Relaxed crystal structures

PdO2 (P63mc), relaxed in r2SCAN+rVV10:
{"group": "P6_3mc", "cell": {"a": 3.049, "c": 8.375}, "sites": [["Pd", "2b", "1/3", "2/3", 0.25], ["O", "2a", 0, 0, 0.3657], ["O", "2b", "1/3", "2/3", 0.6344]]}

PdSe2 (P21/c), relaxed in r2SCAN+rVV10:
{"group": "P2_1/c", "cell": {"a": 4.175, "b": 5.723, "c": 5.88, "beta": 110.61}, "sites": [["Pd", "2a", 0, 0, 0], ["Se", "4e", 0.191, 0.6098, 0.1658]]}

PdSeS (P21/c), relaxed in r2SCAN+rVV10:
{"group": "P2_1/c", "cell": {"a": 8.3, "b": 5.54, "c": 5.701, "beta": 109.35}, "sites": [["Pd", "2a", 0, 0, 0], ["Pd", "2b", 0.5, 0, 0], ["Se", "4e", 0.1049, 0.6022, 0.165], ["S", "4e", 0.5761, 0.6063, 0.148]]}

PdSeS (P21/c), relaxed in rev-vdW-DF2:
{"group": "P2_1/c", "cell": {"a": 8.303, "b": 5.563, "c": 5.729, "beta": 110.46}, "sites": [["Pd", "2a", 0, 0, 0], ["Pd", "2b", 0.5, 0, 0], ["Se", "4e", 0.1087, 0.602, 0.1699], ["S", "4e", 0.5786, 0.6065, 0.1512]]}

PdSeS (P3m1), relaxed in r2SCAN+rVV10:
{"group": "P3m1", "cell": {"a": 3.657, "c": 4.803}, "sites": [["Pd", "1a", 0, 0, 0], ["S", "1b", "1/3", "2/3", 0.2501], ["Se", "1c", "2/3", "1/3", 0.7237]]}
